Relaxed crystal structures

LiMgZn2GaO5 (P21), relaxed in r2SCAN:
{"group": "P2_1", "cell": {"a": 6.457, "b": 5.114, "c": 13.901, "beta": 96.38}, "sites": [["Ga", "2a", 0.868, -0.0032, 0.9699], ["Li", "2a", 0.3672, -0.006, 0.9697], ["Li", "2a", 0.1684, -0.0047, 0.1624], ["Ga", "2a", 0.6697, 0, 0.1625], ["Zn", "2a", 0.4673, 0.0009, 0.3618], ["Zn", "2a", 0.9667, 0.0018, 0.3629], ["Mg", "2a", 0.7663, 0.0014, 0.569], ["Mg", "2a", 0.2666, 0.0014, 0.5688], ["Zn", "2a", 0.0642, -0.0026, 0.7726], ["Zn", "2a", 0.5661, -0.0033, 0.7722], ["O", "2a", 0.8815, 0.3609, 0.9718], ["O", "2a", 0.3537, 0.3858, 0.9652], ["O", "2a", 0.1691, 0.3829, 0.1575], ["O", "2a", 0.669, 0.3634, 0.1639], ["O", "2a", 0.4669, 0.3881, 0.3641], ["O", "2a", 0.9681, 0.389, 0.3641], ["O", "2a", 0.7657, 0.3861, 0.5676], ["O", "2a", 0.2665, 0.386, 0.5662], ["O", "2a", 0.0779, 0.3856, 0.7729], ["O", "2a", 0.5538, 0.3851, 0.775]]}

Li4Mg5Zn16Se21Cl4 (I-4m2), relaxed in r2SCAN:
{"group": "I-4m2", "cell": {"a": 20.174, "c": 5.729}, "sites": [["Mg", "2a", 0, 0, 0], ["Mg", "8i", 0.2094, 0, 0.0081], ["Zn", "8i", 0.4008, 0, -0.0017], ["Zn", "8g", 0.201, 0.201, 0], ["Li", "8g", 0.3976, 0.3976, 0], ["Zn", "16j", 0.1997, 0.3978, -0.0081], ["Cl", "8i", 0.0956, 0, 0.7593], ["Se", "8i", 0.3045, 0, 0.7292], ["Se", "2c", 0, 0.5, 0.25], ["Se", "16j", 0.2, 0.1024, 0.25], ["Se", "8h", 0.1996, 0.6996, 0.25], ["Se", "8h", 0.4006, 0.9006, 0.25]]}

LiMgZn2GaO5 (C2), relaxed in r2SCAN:
{"group": "C2", "cell": {"a": 4.529, "b": 22.347, "c": 4.508, "beta": 89.99}, "sites": [["Zn", "2a", 0, 0, 0], ["Zn", "2b", 0, 0.5, 0.5], ["Ga", "2b", 0, 0.0995, 0.5], ["Li", "2a", 0, 0.5984, 0], ["Ga", "2a", 0, 0.4005, 0], ["Li", "2b", 0, 0.9016, 0.5], ["Mg", "2a", 0, 0.1987, 0], ["Zn", "2b", 0, 0.698, 0.5], ["Mg", "2a", 0, 0.8021, 0], ["Zn", "2b", 0, 0.3011, 0.5], ["O", "4c", 0.2376, 0.0514, 0.2624], ["O", "4c", 0.2364, 0.1472, 0.7411], ["O", "4c", 0.2536, 0.25, 0.2459], ["O", "4c", 0.2396, 0.3527, 0.7622], ["O", "4c", 0.2378, 0.4486, 0.2374]]}

Li7Mg8Zn18Ga7O40 (P1), relaxed in r2SCAN:
{"group": "P1", "cell": {"a": 8.244, "b": 8.251, "c": 13.945, "alpha": 94.97, "beta": 95.03, "gamma": 76.81}, "sites": [["Mg", "1a", 0.1866, 0.1806, 0.9697], ["Mg", "1a", 0.3814, 0.3857, 0.5658], ["Mg", "1a", 0.88, 0.8849, 0.5669], ["Mg", "1a", 0.3658, 0.8671, 0.4293], ["Mg", "1a", 0.8664, 0.3692, 0.4307], ["Mg", "1a", 0.1328, 0.1341, 0.5667], ["Mg", "1a", 0.616, 0.1177, 0.4294], ["Mg", "1a", 0.1147, 0.6183, 0.4296], ["Ga", "1a", 0.4344, 0.4372, 0.9684], ["Ga", "1a", 0.9292, 0.9304, 0.9687], ["Ga", "1a", 0.3171, 0.8127, 0.0314], ["Ga", "1a", 0.8127, 0.3149, 0.0315], ["Ga", "1a", 0.3374, 0.3364, 0.1661], ["Ga", "1a", 0.4145, 0.9144, 0.8347], ["Ga", "1a", 0.9093, 0.4201, 0.8353], ["Li", "1a", 0.6858, 0.6861, 0.9711], ["Li", "1a", 0.5744, 0.0619, 0.0315], ["Li", "1a", 0.0649, 0.5715, 0.0327], ["Li", "1a", 0.0844, 0.0804, 0.1666], ["Li", "1a", 0.5871, 0.5845, 0.1645], ["Li", "1a", 0.6661, 0.1658, 0.8359], ["Li", "1a", 0.1636, 0.6677, 0.8369], ["Zn", "1a", 0.8322, 0.8349, 0.1621], ["Zn", "1a", 0.6298, 0.6371, 0.5673], ["Zn", "1a", 0.2327, 0.2326, 0.3605], ["Zn", "1a", 0.7334, 0.7351, 0.3597], ["Zn", "1a", 0.5154, 0.0192, 0.6362], ["Zn", "1a", 0.0131, 0.5181, 0.6362], ["Zn", "1a", 0.4838, 0.4845, 0.3622], ["Zn", "1a", 0.9826, 0.9841, 0.3608], ["Zn", "1a", 0.2627, 0.7681, 0.635], ["Zn", "1a", 0.7647, 0.2705, 0.6342], ["Zn", "1a", 0.0271, 0.0338, 0.7684], ["Zn", "1a", 0.5301, 0.5335, 0.7708], ["Zn", "1a", 0.722, 0.2129, 0.2273], ["Zn", "1a", 0.2141, 0.7195, 0.2282], ["Zn", "1a", 0.2825, 0.2876, 0.768], ["Zn", "1a", 0.7828, 0.7841, 0.7719], ["Zn", "1a", 0.4721, 0.9649, 0.2269], ["Zn", "1a", 0.9658, 0.47, 0.2281], ["O", "1a", 0.2583, 0.6233, 0.9702], ["O", "1a", 0.7587, 0.124, 0.9691], ["O", "1a", 0.1274, 0.9924, 0.025], ["O", "1a", 0.6271, 0.4912, 0.0266], ["O", "1a", 0.9836, 0.3645, 0.9627], ["O", "1a", 0.4749, 0.8783, 0.9637], ["O", "1a", 0.373, 0.2711, 0.0331], ["O", "1a", 0.8799, 0.7616, 0.0268], ["O", "1a", 0.8952, 0.2761, 0.1559], ["O", "1a", 0.3914, 0.7761, 0.1568], ["O", "1a", 0.4704, 0.3595, 0.8415], ["O", "1a", 0.972, 0.863, 0.8403], ["O", "1a", 0.1542, 0.515, 0.1632], ["O", "1a", 0.6416, 0.0283, 0.1613], ["O", "1a", 0.2318, 0.1013, 0.8353], ["O", "1a", 0.7291, 0.6007, 0.8358], ["O", "1a", 0.0412, 0.4264, 0.3641], ["O", "1a", 0.5387, 0.9282, 0.3639], ["O", "1a", 0.3216, 0.2131, 0.6348], ["O", "1a", 0.8216, 0.713, 0.6366], ["O", "1a", 0.291, 0.6766, 0.3643], ["O", "1a", 0.7904, 0.1803, 0.3646], ["O", "1a", 0.0697, 0.9622, 0.6347], ["O", "1a", 0.5692, 0.4616, 0.6357], ["O", "1a", 0.188, 0.5767, 0.5669], ["O", "1a", 0.6888, 0.0781, 0.5669], ["O", "1a", 0.1753, 0.0603, 0.4325], ["O", "1a", 0.6742, 0.5609, 0.4328], ["O", "1a", 0.9414, 0.3264, 0.566], ["O", "1a", 0.4358, 0.8309, 0.5661], ["O", "1a", 0.424, 0.3095, 0.4324], ["O", "1a", 0.9235, 0.8107, 0.4339], ["O", "1a", 0.8431, 0.236, 0.7713], ["O", "1a", 0.3424, 0.7341, 0.7715], ["O", "1a", 0.5205, 0.405, 0.2266], ["O", "1a", 0.026, 0.909, 0.229], ["O", "1a", 0.081, 0.4723, 0.7747], ["O", "1a", 0.5815, 0.972, 0.7736], ["O", "1a", 0.2793, 0.1658, 0.2236], ["O", "1a", 0.7751, 0.6571, 0.2277]]}

NaMgZn2GaO5 (P21), relaxed in r2SCAN:
{"group": "P2_1", "cell": {"a": 6.664, "b": 5.232, "c": 14.103, "beta": 94.87}, "sites": [["Ga", "2a", 0.8671, 0.0048, 0.9703], ["Na", "2a", 0.3744, -0.0094, 0.9604], ["Na", "2a", 0.1886, -0.0073, 0.1663], ["Ga", "2a", 0.6942, 0, 0.177], ["Zn", "2a", 0.4789, 0, 0.3709], ["Zn", "2a", 0.9752, 0.0008, 0.3719], ["Mg", "2a", 0.7624, 0.0007, 0.5678], ["Mg", "2a", 0.2623, -0.0005, 0.5688], ["Zn", "2a", 0.0462, -0.002, 0.7642], ["Zn", "2a", 0.5492, -0.0013, 0.7624], ["O", "2a", 0.9001, 0.3531, 0.9804], ["O", "2a", 0.3366, 0.4211, 0.9524], ["O", "2a", 0.1914, 0.4308, 0.1595], ["O", "2a", 0.6925, 0.3532, 0.1872], ["O", "2a", 0.4737, 0.3815, 0.3709], ["O", "2a", 0.9797, 0.3821, 0.3703], ["O", "2a", 0.7614, 0.3804, 0.5661], ["O", "2a", 0.2619, 0.3789, 0.5637], ["O", "2a", 0.0729, 0.3734, 0.7595], ["O", "2a", 0.5203, 0.3744, 0.7617]]}

NaLiMg2Zn4Ga2O10 (P21), relaxed in r2SCAN:
{"group": "P2_1", "cell": {"a": 6.576, "b": 5.166, "c": 13.995, "beta": 95.85}, "sites": [["Ga", "2a", 0.8718, -0.0013, 0.9694], ["Na", "2a", 0.3645, -0.0104, 0.9663], ["Li", "2a", 0.1707, -0.0077, 0.1667], ["Ga", "2a", 0.6843, 0, 0.1734], ["Zn", "2a", 0.4684, 0.0002, 0.364], ["Zn", "2a", 0.9731, 0.0014, 0.3686], ["Mg", "2a", 0.7629, 0.0011, 0.5657], ["Mg", "2a", 0.2667, -0.0001, 0.5703], ["Zn", "2a", 0.0494, -0.0037, 0.7658], ["Zn", "2a", 0.5651, -0.0044, 0.7678], ["O", "2a", 0.8995, 0.3542, 0.9641], ["O", "2a", 0.3371, 0.423, 0.9563], ["O", "2a", 0.1759, 0.3833, 0.1578], ["O", "2a", 0.6831, 0.3574, 0.1842], ["O", "2a", 0.4666, 0.3848, 0.3676], ["O", "2a", 0.9762, 0.3857, 0.3699], ["O", "2a", 0.7622, 0.3835, 0.5657], ["O", "2a", 0.2673, 0.3828, 0.568], ["O", "2a", 0.0681, 0.3801, 0.7657], ["O", "2a", 0.5473, 0.3807, 0.7724]]}

MgZnPN3 (Cc), relaxed in r2SCAN:
{"group": "Cc", "cell": {"a": 9.497, "b": 5.528, "c": 4.856, "beta": 90.06}, "sites": [["Mg", "4a", 0.166, 0.3332, 0], ["Zn", "4a", 0.8372, 0.3402, 0.0108], ["P", "4a", 0.0019, 0.1612, 0.5043], ["N", "4a", 0.1458, 0.3012, 0.4289], ["N", "4a", 0.8611, 0.307, 0.4228], ["N", "4a", -0.0013, 0.1145, 0.8529]]}
